Relaxed structures: amorphous SiO2/HfO2 with an oxide layer of 75% Ra and 25% Po

Each slab has the added oxide between SiO2 below and HfO2 above. Learned potentials melted, quenched and relaxed it. DFT then relaxed only its middle, for up to 12 steps.

A slab (Hf24O106Po2Ra6Si24), relaxed in r2SCAN:
162
Lattice="10.5 0 0 0 10.5 0 0 0 31" pbc="T T F"
O 8.882 0.385 5.492
O 0.942 1.291 5.585
O 3.593 0.827 5.719
O 0.524 9.231 5.715
O 6.196 0.616 5.804
O 0.556 6.672 5.946
Si 10.387 0.167 6.072
O 2.601 3.229 6.227
Si 7.65 1.052 6.338
Si 2.325 1.642 6.328
O 7.774 2.646 6.285
O 9.667 4.363 6.443
O 2.803 8.039 6.451
O 5.389 7.23 6.634
Si 1.197 8.036 6.567
Si 4.857 0.524 6.703
O 7.023 5.058 6.708
O 4.294 5.002 7.039
Si 0.125 5.529 7.013
Si 8.195 3.984 7.064
Si 5.708 5.776 7.296
Si 4.173 8.086 7.311
Si 2.924 4.26 7.442
O 4.696 9.592 7.404
O 10.269 0.291 7.682
O 1.544 5.079 7.673
O 7.701 0.554 7.89
O 2.305 1.253 7.931
O 4.858 1.587 7.96
O 9.619 6.216 8.106
O 0.794 8.129 8.164
O 8.791 8.791 8.586
Si 8.999 10.402 8.592
O 8.339 3.732 8.661
Si 3.509 1.893 8.838
O 3.242 3.494 8.847
O 3.883 7.493 8.805
Si 9.894 7.629 8.843
O 5.988 5.991 8.883
Si 4.922 6.747 9.842
O 9.054 0.34 10.141
O 3.313 1.228 10.255
Si 8.366 3.583 10.255
O 10.207 7.63 10.462
O 9.937 3.521 10.709
O 4.174 5.612 10.692
O 7.543 2.309 10.799
O 5.758 7.742 10.827
O 7.708 4.924 10.917
O 1.414 9.758 10.895
O 6.548 10.279 10.858
Si 7.856 0.727 11.227
O 1.68 4.933 11.181
Si 2.777 0.083 11.256
O 4.008 9.559 11.331
Si 0.658 8.461 11.555
Si 5.564 9.212 11.559
Si 0.409 4.177 11.82
Si 3.202 4.951 11.777
O 1.833 7.474 12.04
O 3.508 3.406 12.171
Po 8.34 6.308 12.238
O 2.476 0.905 12.614
O 8.2 0.6 12.745
O 9.995 5.199 12.72
O 0.971 3.046 12.843
O 10.236 8.763 12.872
Si 2.507 2.463 13.09
O 3.389 5.829 13.16
O 5.831 9.019 13.153
Si 2.505 7.176 13.504
O 7.428 5.575 13.741
O 3.369 8.533 13.804
Ra 8.484 2.673 14.259
Si 4.717 9.25 14.425
O 2.919 2.562 14.6
O 1.509 7.001 14.718
Po 0.753 9.461 14.731
O 4.643 0.31 14.754
O 10.117 0.536 15.049
Ra 5.428 5.546 15.525
Ra 7.765 9.183 15.518
O 5.195 8.316 15.64
Hf 4.259 2.054 16.014
O 6.16 2.839 15.963
O 10.341 8.575 16.235
O 8.925 2.9 16.782
O 3.6 3.92 16.78
O 7.713 6.303 16.849
Ra 10.427 5.791 16.943
O 3.212 0.851 17.15
O 6.922 0.423 17.222
Ra 0.316 1.208 17.735
Hf 7.26 2.528 17.741
Ra 3.581 8.2 18.033
O 5.231 5.783 18.429
O 5.08 2.559 18.587
Hf 3.745 4.363 18.708
Hf 7.226 6.155 18.711
O 2.301 5.896 18.834
O 7.631 8.247 18.917
O 7.697 4.201 18.984
Hf 3.715 1.089 19.126
O 8.158 1.259 19.146
O 2.321 2.77 19.118
Hf 6.949 10.098 19.094
O 2.129 10.127 19.225
O 5.024 10.07 19.257
O 9.386 6.237 19.419
O 10.155 2.804 20.065
O 9.965 9.806 20.135
Hf 9.011 7.981 20.646
Hf 9.037 4.474 20.69
Hf 9.182 1.138 20.912
O 3.31 4.54 20.875
Hf 1.953 6.253 20.857
O 3.082 8.04 20.908
Hf 1.602 2.868 21.025
O 7.567 6.347 21.045
Hf 1.471 9.649 21.006
O 3.248 1.259 21.056
O 0.512 7.741 21.067
O 7.572 9.922 21.075
O 0.602 4.752 21.227
O 7.869 2.819 21.295
O 0.694 1.054 21.504
O 5.136 2.834 22.318
O 5.106 6.347 22.301
O 5.092 9.838 22.329
O 8.623 4.702 22.728
O 8.612 8.102 22.686
O 8.562 0.981 22.821
O 2.648 6.288 22.837
Hf 4.129 8.091 22.807
O 2.583 9.788 22.829
Hf 4.184 1.091 22.869
O 2.613 2.928 22.867
Hf 4.19 4.582 22.854
Hf 7.062 2.838 23.128
Hf 7.062 6.341 23.127
Hf 7.062 9.839 23.131
O 6.174 4.589 23.745
O 6.172 1.089 23.753
O 0.147 2.829 23.784
O 0.147 6.335 23.787
O 6.172 8.089 23.754
O 0.146 9.833 23.795
Hf 9.584 1.087 24.5
Hf 9.586 4.587 24.487
Hf 9.584 8.087 24.496
O 3.225 1.085 24.673
Hf 1.898 2.834 24.72
O 3.227 4.589 24.672
Hf 1.899 6.336 24.722
O 3.229 8.087 24.684
Hf 1.899 9.833 24.726
O 8.37 2.837 24.847
O 8.368 6.331 24.843
O 8.368 9.833 24.853
O 0.859 1.087 25.569
O 0.859 4.582 25.56
O 0.858 8.082 25.567

A slab (Hf24O106Po2Ra6Si24), relaxed in r2SCAN:
162
Lattice="10.5 0 0 0 10.5 0 0 0 30" pbc="T T F"
O 8.595 2.858 5.195
O 0.786 3.398 5.371
O 10.207 0.818 5.459
O 5.875 2.416 5.516
O 2.65 5.409 5.533
O 3.262 2.797 5.67
O 3.583 8.041 5.743
O 1.741 9.798 5.735
Si 10.053 2.413 5.797
O 4.184 0.282 5.955
Si 7.246 3.088 6.096
Si 2.167 3.931 6.074
Si 4.482 1.883 6.2
O 9.866 8.601 6.153
O 5.073 6.066 6.307
Si 3.532 6.531 6.347
O 7.477 7.368 6.345
Si 3.209 9.513 6.331
Si 0.245 10.005 6.269
O 7.181 4.684 6.378
Si 6.567 6.095 6.882
Si 8.673 8.107 7.177
O 10.048 2.59 7.407
O 7.49 2.323 7.505
O 2.063 4.099 7.709
O 4.572 2.184 7.789
O 2.935 6.519 7.868
O 3.147 9.309 7.933
O 0.291 10.341 7.859
O 8.343 9.506 7.972
Si 8.811 2.454 8.427
O 8.938 7.068 8.446
O 6.499 6.269 8.503
Si 2.335 5.307 8.779
Si 9.527 10.202 8.869
O 8.945 1.121 9.333
Si 4.556 1.792 9.351
Si 3.62 9.365 9.445
O 8.926 3.662 9.495
Si 7.666 6.809 9.49
O 4.486 0.213 9.618
O 4.644 8.198 9.736
O 3.625 5.07 9.753
O 1.074 5.384 9.787
O 3.177 2.325 10.011
O 5.852 2.4 10.116
O 10.099 9.379 10.145
O 7.07 7.996 10.421
O 2.319 9.142 10.381
O 7.999 5.755 10.648
O 1.09 0.854 10.852
Si 8.685 4.34 10.942
Si 0.951 9.744 11.006
Si 5.547 8.093 11.082
Si 2.234 1.91 11.242
Si 1.136 4.791 11.324
Si 3.982 5.387 11.299
Si 6.036 3.012 11.618
O 1.44 3.25 11.578
O 10.048 4.8 11.748
O 4.9 6.663 11.673
O 7.606 3.459 11.794
O 4.96 4.2 11.764
O 2.458 5.554 11.991
O 5.481 9.101 12.255
O 3.051 1.301 12.498
O 0.781 9.312 12.535
O 5.625 1.951 12.768
Po 8.021 7.184 13.539
Si 4.154 1.915 13.561
O 3.643 3.389 13.959
Po 10.458 10.474 14.101
Ra 3.75 8.027 14.208
O 9.1 9.014 14.216
O 8.281 5.489 14.474
O 6.609 7.844 14.62
O 4.369 1.036 14.877
O 1.662 9.893 15.018
Ra 6.96 0.159 15.165
O 9.182 2.101 15.173
O 6.298 3.587 15.487
Hf 8.302 3.727 15.817
Hf 4.368 3.85 15.754
O 4.083 5.716 15.923
O 4.769 9.409 16.306
O 9.911 4.865 16.518
O 1.306 7.768 16.526
Si 1.306 9.378 16.564
O 10.287 9.978 16.595
O 3.34 2.565 16.921
Hf 4.027 0.564 16.985
Ra 6.09 6.993 17.224
Hf 0.027 6.468 17.518
O 2.243 10.287 17.517
Ra 0.57 2.585 17.613
O 8.829 7.368 17.614
O 7.843 3.062 17.651
O 7.408 9.932 17.7
Hf 9.148 9.398 18.446
O 5.224 1.007 18.574
O 0.538 5.197 19.019
O 0.302 8.178 19.009
O 9.913 0.735 19.197
O 5.824 4.655 19.217
O 5.263 8.306 19.239
Hf 6.831 2.854 19.382
Hf 6.397 9.979 19.566
O 8.088 8.927 20.029
O 2.923 3.783 20.133
O 7.426 1.093 20.332
O 8.457 3.381 20.327
O 2.659 9.06 20.436
Ra 3.037 1.184 20.75
Hf 4.571 4.747 20.779
Hf 1.368 4.839 20.756
Ra 8.179 6.17 20.785
O 2.964 6.31 20.831
Hf 0.92 8.381 20.834
Hf 9.324 1.582 20.889
Hf 4.283 8.052 20.917
O 0.456 2.999 21.33
O 5.5 3.072 21.323
O 0.329 6.526 21.449
O 5.559 6.476 21.437
O 5.313 9.835 21.351
O 0.256 10.135 21.442
O 4.181 1.268 23.058
O 9.431 1.274 23.052
O 4.177 4.772 23.056
O 9.426 4.774 23.053
O 4.18 8.272 23.059
O 9.429 8.266 23.055
O 6.709 1.268 23.245
O 6.704 4.769 23.246
O 6.706 8.269 23.247
O 1.457 1.267 23.254
O 1.455 4.769 23.258
O 1.457 8.262 23.257
Hf 0.342 3.018 23.54
Hf 5.591 3.018 23.537
Hf 0.34 6.515 23.546
Hf 5.59 6.518 23.535
Hf 0.344 10.016 23.539
Hf 5.59 10.019 23.54
Hf 2.928 1.266 24.643
Hf 8.178 1.268 24.635
Hf 2.929 4.766 24.644
Hf 8.175 4.768 24.637
Hf 2.928 8.265 24.646
Hf 8.175 8.267 24.638
O 4.221 3.017 25.009
O 9.469 3.02 25.008
O 4.224 6.518 25.012
O 9.47 6.517 25.017
O 4.222 10.02 25.015
O 9.47 10.021 25.006
O 1.78 3.017 25.07
O 7.028 3.018 25.063
O 1.781 6.515 25.076
O 7.029 6.519 25.061
O 1.779 10.014 25.069
O 7.029 10.019 25.064

A slab (Hf24O106Po2Ra6Si24), relaxed in r2SCAN:
162
Lattice="10.5 0 0 0 10.5 0 0 0 30" pbc="T T F"
O 2.804 2.815 5.385
O 8.186 3.61 5.366
O 5.684 2.677 5.532
O 4.209 0.537 5.596
O 9.304 6.249 5.623
O 0.268 4.088 5.706
O 7.726 0.898 5.75
O 0.856 7.983 5.808
Si 4.201 2.12 5.958
Si 7.235 2.443 6.041
Si 9.264 4.665 6.039
O 8.827 8.846 6.049
O 6.186 9.282 6.028
O 3.549 8.567 6.116
Si 1.425 3.113 6.277
Si 9.853 7.605 6.359
Si 4.667 9.713 6.417
Si 7.643 9.903 6.442
O 0.707 1.694 6.67
Si 2.077 8.446 6.791
O 1.689 9.894 7.396
O 4.124 2.274 7.564
O 8.797 4.752 7.594
O 7.365 2.613 7.663
O 1.978 3.761 7.662
Si 0.971 0.713 7.953
O 2.145 7.383 8.024
O 10.065 7.369 7.985
O 4.688 10.034 8.005
O 7.71 10.076 8.052
Si 2.926 2.761 8.531
Si 7.881 3.848 8.581
O 10.11 0.345 8.716
O 6.72 5.002 8.824
O 1.993 1.491 8.961
Si 0.854 7.152 8.988
Po 6.913 7.05 9.429
Si 8.711 10.316 9.36
Si 4.918 10.044 9.625
O 0.708 5.712 9.741
O 6.103 8.953 9.844
O 5.299 1.114 9.94
O 3.487 3.121 9.991
O 8.563 3.569 9.973
O 0.888 8.337 10.072
O 8.901 8.88 10.167
O 8.386 0.92 10.47
O 5.405 6.442 10.569
O 3.685 9.665 10.62
Si 4.755 2.391 10.774
O 5.724 3.669 10.829
Si 10.183 8.463 11.177
Si 0.374 5.551 11.346
Si 8.323 3.988 11.532
Si 5.659 5.125 11.516
O 9.994 6.89 11.687
O 9.866 4.386 11.886
O 7.295 5.251 11.86
O 3.075 7.418 11.905
Si 8.259 1.179 12.127
O 1.749 5.244 12.125
Si 3.613 8.946 12.142
O 4.376 1.926 12.246
O 7.722 2.735 12.296
O 7.068 0.16 12.425
Ra 1.457 1.295 12.379
O 10.461 9.341 12.421
O 4.454 5.248 12.586
O 5.165 8.817 12.654
Si 3.022 6.078 12.825
O 9.527 1.208 13.03
O 2.732 9.71 13.206
Si 6.167 9.819 13.457
Si 4.692 1.964 13.903
O 5.313 0.453 14.269
O 7.136 8.894 14.335
O 5.605 3.156 14.417
O 2.672 6.274 14.361
O 3.206 2.014 14.511
Ra 0.306 7.496 14.599
Po 6.37 7.065 15.414
O 8.264 6.592 15.47
Ra 7.789 3.614 15.916
Ra 3.417 4.159 16.128
Ra 3.047 10.339 16.118
Ra 8.432 10.164 16.394
O 1.266 1.855 16.746
O 6.01 8.582 16.714
O 0.583 8.893 16.742
O 5.991 5.524 16.805
O 6.734 1.515 17.04
O 4.643 0.121 18.536
O 7.209 3.715 18.55
O 2.032 3.818 18.495
O 9.915 0.277 18.556
Hf 0.827 1.891 18.627
O 4.709 3.548 18.575
O 9.976 3.634 18.568
O 9.885 6.901 18.599
O 1.879 7.001 18.558
O 4.564 7.029 18.628
O 1.935 10.475 18.576
Hf 0.702 8.762 18.709
Hf 5.722 8.79 18.735
Hf 6.014 1.898 18.797
Hf 6.015 5.404 18.951
O 7.071 7.279 19.046
Hf 0.773 5.327 19.059
O 7.294 9.975 19.079
Hf 3.31 0.105 20.124
Hf 3.372 3.581 20.129
Hf 8.604 3.566 20.095
Hf 8.765 0.232 20.182
O 7.471 1.839 20.212
O 2.214 1.879 20.18
Hf 8.68 6.954 20.166
Hf 3.26 7.083 20.16
O 2.158 8.814 20.337
O 7.486 5.282 20.421
O 2.175 5.331 20.521
O 9.75 8.826 20.469
O 4.697 1.826 20.599
O 9.985 1.901 20.61
O 4.727 5.306 20.581
O 9.98 5.306 20.64
O 4.731 8.843 20.577
O 3.552 0.092 22.272
O 8.803 0.086 22.273
O 3.548 3.581 22.269
O 8.799 3.589 22.272
O 3.554 7.087 22.268
O 8.802 7.085 22.274
O 0.829 0.086 22.47
O 6.082 0.086 22.463
O 0.827 3.587 22.468
O 6.077 3.584 22.466
O 0.83 7.085 22.462
O 6.08 7.087 22.47
Hf 4.963 1.835 22.756
Hf 10.215 1.835 22.756
Hf 4.966 5.335 22.752
Hf 10.213 5.336 22.757
Hf 4.967 8.837 22.754
Hf 10.216 8.835 22.757
Hf 2.301 0.085 23.858
Hf 7.551 0.085 23.856
Hf 2.301 3.584 23.856
Hf 7.548 3.585 23.856
Hf 2.301 7.084 23.851
Hf 7.552 7.085 23.859
O 3.594 1.837 24.232
O 8.842 1.838 24.227
O 3.596 5.335 24.222
O 8.845 5.337 24.232
O 3.595 8.837 24.224
O 8.846 8.835 24.23
O 1.153 1.836 24.284
O 6.401 1.835 24.282
O 1.154 5.338 24.282
O 6.403 5.335 24.281
O 1.155 8.833 24.282
O 6.404 8.839 24.284

A slab (Hf24O106Po2Ra6Si24), relaxed in r2SCAN:
162
Lattice="10.5 0 0 0 10.5 0 0 0 30" pbc="T T F"
O 7.322 1.73 5.28
O 6.641 9.567 5.36
O 9.236 10.458 5.388
O 7.495 7.1 5.546
O 0.609 8.67 5.505
O 7.77 4.581 5.598
O 1.306 0.767 5.748
Si 7.697 0.242 5.832
O 10.034 6.24 5.811
O 4.83 7.526 5.947
O 2.22 6.694 6.005
Si 0.179 10.134 6.043
Si 6.352 8.117 6.092
O 3.028 2.708 6.219
Si 7.357 3.101 6.186
Si 8.454 5.959 6.188
O 4.219 4.967 6.308
Si 0.727 7.261 6.306
Si 3.73 6.478 6.572
O 5.844 3.1 6.804
Si 1.938 1.7 6.92
Si 4.263 3.494 6.975
O 8.655 2.882 7.115
O 7.672 0.173 7.466
O 0.671 2.4 7.721
O 6.643 8.289 7.674
O 0.143 10.117 7.673
O 8.443 6.073 7.821
O 0.541 7.594 7.906
O 2.887 0.908 8.007
O 3.634 6.554 8.169
Si 9.725 2.888 8.302
Si 7.491 9.409 8.475
O 3.903 3.24 8.567
Si 0.024 8.908 8.754
O 10.012 4.357 8.937
O 8.92 8.852 9.01
Si 3.507 1.773 9.164
Si 8.924 5.493 9.241
O 5.428 4.963 9.343
O 4.745 0.835 9.456
O 9.421 1.919 9.591
Si 4.081 5.921 9.649
O 6.884 10.09 9.833
O 6.615 2.413 9.992
O 0.981 9.534 9.97
O 7.782 4.76 10.121
O 9.486 6.695 10.163
Si 6.072 0.906 10.325
Si 6.355 4.015 10.256
O 2.41 1.645 10.361
O 3.006 5.21 10.539
O 4.78 7.148 10.536
Si 1.644 0.239 10.889
Si 9.563 1.848 11.208
O 7.205 7.6 11.417
Si 8.806 7.227 11.541
O 0.412 1.011 11.652
O 5.49 0.605 11.835
O 8.309 0.99 11.807
O 9.486 3.332 11.843
O 5.792 3.972 11.776
O 2.85 10.097 11.801
Si 5.646 7.359 11.855
O 9.441 8.602 12.104
O 9.034 6.012 12.545
O 5.015 8.675 12.624
Si 4.322 10.175 12.551
Ra 2.594 3.742 12.723
Si 9.187 4.461 13.013
O 5.733 6.206 13.017
Po 7.994 9.872 12.982
Si 6.104 4.588 13.254
O 7.677 4.252 13.645
O 10.484 4.432 13.903
O 4.089 0.244 14.031
O 5.17 4.013 14.386
O 6.985 0.828 14.462
O 9.288 10.087 14.453
O 2.22 3.052 15.206
Po 5.35 1.217 15.587
O 9.912 2.38 15.64
O 1.611 5.995 15.71
Ra 3.721 7.493 15.66
Hf 0.76 4.233 15.809
Hf 8.671 1.026 15.882
Ra 10.112 7.76 16.339
O 5.307 9.953 16.458
Ra 6.771 4.808 16.727
O 9.524 5.237 16.74
O 6.226 7.358 16.717
Ra 1.68 1.097 16.751
O 7.051 1.841 16.86
O 1.962 8.886 17.125
O 9.424 10.469 17.341
O 0.816 3.478 17.809
Hf 6.049 8.763 18.065
O 8.026 8.41 18.53
Hf 9.96 4.691 18.608
O 4.24 7.899 18.56
O 5.481 3.336 18.713
O 8.286 3.735 18.821
O 6.226 0.209 19.043
Hf 2.455 9.055 19.011
O 3.418 0.325 19.05
Hf 7.164 2.067 19.06
O 9.903 6.789 19.092
Hf 9.267 9.919 19.373
O 0.702 9.924 19.552
O 8.853 1.223 19.934
O 2.175 7.357 20.099
O 0.787 4.794 20.232
O 6.141 5.75 20.214
Hf 7.83 7.153 20.242
O 6.145 8.303 20.223
Hf 4.806 0.451 20.528
Hf 4.459 7.172 20.513
Ra 1.115 2.166 20.569
Hf 5.165 3.898 20.587
Hf 0.464 6.587 20.772
O 6.301 2.152 20.853
O 8.892 8.722 21.031
O 3.748 2.123 21.062
O 3.737 5.326 21.079
O 8.924 5.725 21.146
O 3.79 9.131 21.059
O 4.989 0.225 22.72
O 10.24 0.225 22.73
O 4.987 3.728 22.72
O 10.239 3.723 22.727
O 4.988 7.224 22.718
O 10.241 7.229 22.725
O 2.461 0.229 22.912
O 7.714 0.226 22.92
O 2.458 3.726 22.911
O 7.713 3.727 22.919
O 2.462 7.226 22.919
O 7.711 7.229 22.914
Hf 3.578 1.978 23.199
Hf 8.829 1.977 23.211
Hf 3.575 5.475 23.201
Hf 8.825 5.479 23.205
Hf 3.578 8.978 23.199
Hf 8.83 8.976 23.21
Hf 0.996 0.225 24.311
Hf 6.242 0.225 24.306
Hf 0.992 3.724 24.309
Hf 6.239 3.726 24.306
Hf 0.992 7.226 24.31
Hf 6.239 7.226 24.304
O 2.141 1.976 24.728
O 4.946 1.979 24.673
O 7.386 1.976 24.732
O 10.197 1.977 24.687
O 2.136 5.472 24.73
O 4.941 5.477 24.676
O 7.384 5.479 24.729
O 10.194 5.48 24.678
O 2.142 8.979 24.729
O 4.946 8.977 24.674
O 7.388 8.974 24.733
O 10.2 8.975 24.685

A slab (Hf24O106Po2Ra6Si24), relaxed in r2SCAN:
162
Lattice="10.5 0 0 0 10.5 0 0 0 30" pbc="T T F"
O 9.89 1.242 5.22
O 2.17 0.05 5.261
O 4.675 0.869 5.286
O 7.197 1.579 5.463
O 4.207 8.718 5.622
O 5.341 3.475 5.741
Si 0.76 0.581 5.913
Si 3.661 10.243 5.891
Si 5.706 1.906 6.006
O 4.379 6.017 6
O 2.787 3.875 6.103
Si 8.631 1.666 6.213
Si 4.265 4.461 6.455
Si 4.683 7.5 6.613
O 0.191 9.733 6.62
O 1.183 1.843 6.839
O 8.65 3.185 6.802
O 0.354 4.46 6.771
O 6.298 7.531 6.874
Si 1.56 3.396 7.05
O 8.454 5.859 7.177
Si 9.352 4.511 7.406
O 8.646 0.603 7.456
O 3.704 10.429 7.516
O 5.608 1.663 7.623
Si 7.62 7.162 7.761
O 8.622 8.437 7.758
Si 9.533 9.768 7.763
O 3.813 7.754 7.969
O 4.452 4.374 8.079
Si 4.726 0.668 8.546
O 2.054 3.38 8.595
O 9.582 4.357 9.002
O 2.559 5.755 9.142
Si 3.305 4.327 9.221
O 6.907 6.714 9.162
O 10.273 10.111 9.159
Si 3.07 7.27 9.323
O 3.773 1.611 9.437
O 5.521 10.158 9.544
O 1.705 8.026 9.825
Po 1.875 1.234 10.032
O 7.955 10.011 10.203
O 4.34 7.316 10.302
O 9.905 6.565 10.398
Si 5.905 6.889 10.445
Si 10.003 4.899 10.506
O 3.993 3.974 10.61
Si 9.469 10.268 10.593
Si 6.486 9.716 10.799
Si 0.511 7.673 10.938
O 9.662 1.255 11.183
O 0.987 4.753 11.193
O 6.51 8.159 11.212
O 2.596 10.402 11.335
O 9.039 3.967 11.403
O 5.854 5.59 11.378
O 10.197 9.042 11.392
O 2.046 2.282 11.71
O 7.21 2.211 11.894
Si 4.584 4.708 11.983
Si 8.825 2.494 12.129
O 4.495 1.583 12.214
O 6.289 10.363 12.241
O 1.188 7.112 12.279
O 3.289 5.61 12.392
Si 2.977 1.104 12.513
Si 1.653 5.523 12.532
Si 6.033 1.417 12.713
O 5.175 3.961 13.25
O 9.352 2.398 13.585
O 2.498 0.698 13.934
O 1.244 5.073 13.971
O 6.114 1.551 14.294
Po 6.641 7.084 14.29
Ra 0.018 9.603 14.45
O 8.39 7.757 14.814
Hf 5.978 3.422 15.169
O 6.544 5.367 15.408
O 5.375 7.945 15.547
Ra 10.352 3.689 15.807
Ra 2.848 6.516 15.901
Ra 4.157 10.335 15.872
O 1.957 8.906 16.012
O 9.358 0.466 16.348
O 7.569 2.937 16.266
O 4.452 3.058 16.288
Hf 7.961 1.306 17.3
O 0.885 5.913 17.317
O 6.397 0.11 17.523
O 1.698 2.756 17.702
Hf 3.741 2.87 18.198
Ra 0.731 9.877 18.216
Ra 6.178 6.404 18.262
O 5.797 2.852 18.785
O 3.909 4.804 18.75
O 3.871 0.845 18.932
O 9.21 1.701 18.855
O 4.486 8.434 18.937
O 9.646 4.549 19.045
O 9.807 7.839 19.104
Hf 0.49 6.209 19.151
Hf 5.671 10.02 19.299
Hf 0.702 2.966 19.465
O 7.161 8.813 19.678
O 2.313 6.795 19.91
O 2.754 2.875 20.132
O 0.956 1.167 20.225
O 6.788 0.982 20.35
Si 6.141 2.526 20.312
O 1.247 4.696 20.37
O 7.519 6.256 20.448
Hf 3.217 4.916 20.634
O 2.134 9.536 20.615
Hf 8.649 8.03 20.717
Hf 3.535 8.152 20.719
Hf 2.908 0.864 20.799
Hf 8.832 1.255 20.804
Hf 8.723 4.777 20.838
O 7.477 3.212 20.858
O 9.47 9.907 21.2
O 4.634 9.967 21.217
O 4.898 2.835 21.284
O 9.931 2.92 21.295
O 4.525 6.385 21.282
O 9.948 6.413 21.299
O 3.421 1.164 22.924
O 8.671 1.161 22.917
O 3.43 4.657 22.923
O 8.681 4.651 22.919
O 3.423 8.166 22.927
O 8.675 8.161 22.919
O 0.699 1.161 23.118
O 5.949 1.16 23.119
O 0.708 4.658 23.111
O 5.958 4.659 23.111
O 0.701 8.16 23.118
O 5.95 8.161 23.12
Hf 4.837 2.911 23.406
Hf 10.087 2.91 23.403
Hf 4.841 6.408 23.407
Hf 10.092 6.406 23.402
Hf 4.834 9.912 23.412
Hf 10.086 9.911 23.404
Hf 2.17 1.162 24.508
Hf 7.422 1.159 24.504
Hf 2.174 4.658 24.505
Hf 7.425 4.655 24.502
Hf 2.172 8.161 24.509
Hf 7.425 8.158 24.504
O 1.022 2.914 24.933
O 3.465 2.911 24.88
O 6.275 2.912 24.932
O 8.715 2.905 24.877
O 1.028 6.408 24.931
O 3.469 6.409 24.876
O 6.28 6.407 24.932
O 8.72 6.405 24.87
O 1.023 9.911 24.931
O 3.463 9.916 24.884
O 6.275 9.91 24.934
O 8.715 9.91 24.874

A slab (Hf24O106Po2Ra6Si24), relaxed in r2SCAN:
162
Lattice="10.5 0 0 0 10.5 0 0 0 30" pbc="T T F"
O 2.688 8.373 5.228
O 8.114 7.74 5.325
O 5.634 8.903 5.267
O 0.233 7.231 5.549
O 8.917 5.226 5.56
O 9.83 2.774 5.772
O 2.514 5.866 5.897
Si 4.132 8.754 5.929
O 1.936 1.716 6.048
O 7.098 3.295 5.976
Si 9.237 6.753 5.987
Si 1.753 7.309 6.075
Si 7.04 8.724 6.071
O 4.581 2.198 6.237
O 4.945 4.82 6.218
Si 8.638 3.799 6.273
O 7.721 10.191 6.29
O 3.812 10.216 6.537
O 10.269 0.332 6.644
Si 0.407 1.832 6.599
Si 5.612 3.394 6.641
Si 3.354 1.25 6.749
Si 3.883 5.871 6.793
O 4.424 7.41 6.817
Si 8.854 0.055 7.403
O 9.16 6.843 7.61
O 6.888 8.104 7.593
O 1.863 7.658 7.694
O 8.757 3.938 7.9
O 0.353 2.418 8.137
O 5.71 3.415 8.245
O 3.043 1.366 8.317
O 8.46 1.379 8.253
O 3.432 5.638 8.348
O 9.001 9.326 8.447
Si 8.254 7.881 8.465
Si 9.342 2.672 8.731
Si 2.546 6.866 8.972
O 5.043 0.314 9.562
Si 3.71 1.223 9.753
Si 5.356 3.607 9.814
O 1.288 6.418 9.835
O 8.198 7.252 9.944
O 3.509 7.775 9.933
O 4.079 2.71 10.224
O 9.175 2.622 10.337
O 4.892 5.013 10.454
O 6.651 3.097 10.603
O 7.405 0.524 10.732
Si 5.941 10.364 10.851
O 2.807 0.679 11.002
O 5.779 8.75 10.966
Si 7.787 2.092 11.083
Si 4.338 8.041 11.313
O 9.998 5.678 11.435
Si 1.071 6.044 11.387
Si 8.711 6.805 11.465
O 2.341 4.999 11.678
Si 4.017 5.19 11.827
O 9.476 8.175 12.029
O 5.18 0.539 12.14
O 4.418 6.708 12.218
O 3.57 9.04 12.336
Si 3.592 0.137 12.367
O 7.577 6.263 12.387
O 1.355 7.202 12.489
Po 10.396 1.026 12.597
O 8.042 2.161 12.651
O 1.014 9.806 12.654
O 4.396 4.202 13.03
Si 0.301 8.36 12.955
Po 2.588 2.903 13.5
O 3.101 0.868 13.719
O 9.701 0.75 14.48
O 10.448 8.291 14.523
Hf 7.527 1.695 14.587
Ra 6.54 5.57 14.626
O 5.598 2.311 14.968
O 7.375 10.237 14.976
O 8.398 3.335 15.184
O 2.046 3.256 15.307
Hf 9.107 9.411 15.557
O 7.946 7.908 16.123
O 3.809 5.766 16.406
Si 5.699 2.374 16.602
O 7.201 1.701 16.824
O 8.65 5.405 16.805
Ra 1.14 5.627 16.921
O 5.99 3.897 17.115
Ra 5.686 9.496 17.101
Hf 8.318 3.521 17.221
O 9.871 10.051 17.239
Ra 1.545 1.291 17.252
O 4.631 1.516 17.429
O 10.156 3.117 17.812
Hf 8.072 6.998 17.869
O 6.048 6.742 18.03
Hf 4.652 5.279 18.102
O 9.843 7.536 18.627
O 7.576 8.814 18.722
O 3.753 3.452 18.883
O 2.89 5.855 18.983
O 8.067 4.009 19.244
Hf 9.329 9.615 19.219
O 3.022 0.375 19.308
O 8.642 1.064 19.386
Hf 4.489 1.679 19.641
O 5.832 0.15 19.756
O 0.741 1.61 19.857
Hf 9.877 2.964 19.887
O 5.459 5.175 20.144
O 0.816 4.328 20.22
O 0.509 9.57 20.346
Hf 2.785 4.303 20.486
Ra 5.721 7.925 20.749
O 5.964 2.473 20.847
Hf 7.342 0.872 20.879
Ra 0.709 7.029 20.891
Hf 1.909 0.353 20.959
Hf 7.009 4.305 20.967
O 3.124 2.312 21.27
O 8.246 9.612 21.289
O 8.499 2.606 21.455
O 3.106 5.927 21.518
O 8.134 5.877 21.451
O 3.144 9.396 21.515
O 4.692 0.697 23.076
O 9.942 0.698 23.075
O 4.688 4.206 23.073
O 9.939 4.199 23.075
O 4.694 7.699 23.073
O 9.943 7.701 23.072
O 2.166 0.7 23.27
O 7.416 0.699 23.267
O 2.163 4.199 23.27
O 7.413 4.2 23.269
O 2.169 7.702 23.265
O 7.418 7.701 23.272
Hf 3.279 2.45 23.559
Hf 8.53 2.45 23.559
Hf 3.281 5.951 23.557
Hf 8.53 5.95 23.558
Hf 3.285 9.451 23.559
Hf 8.534 9.45 23.56
Hf 0.697 0.697 24.659
Hf 5.95 0.698 24.657
Hf 0.693 4.199 24.659
Hf 5.942 4.2 24.657
Hf 0.7 7.7 24.654
Hf 5.947 7.7 24.659
O 4.653 2.455 25.028
O 9.902 2.451 25.032
O 4.65 5.953 25.033
O 9.903 5.953 25.029
O 4.658 9.449 25.033
O 9.909 9.451 25.032
O 1.843 2.449 25.086
O 7.093 2.448 25.082
O 7.092 5.949 25.083
O 1.843 5.95 25.08
O 1.849 9.448 25.082
O 7.099 9.451 25.084
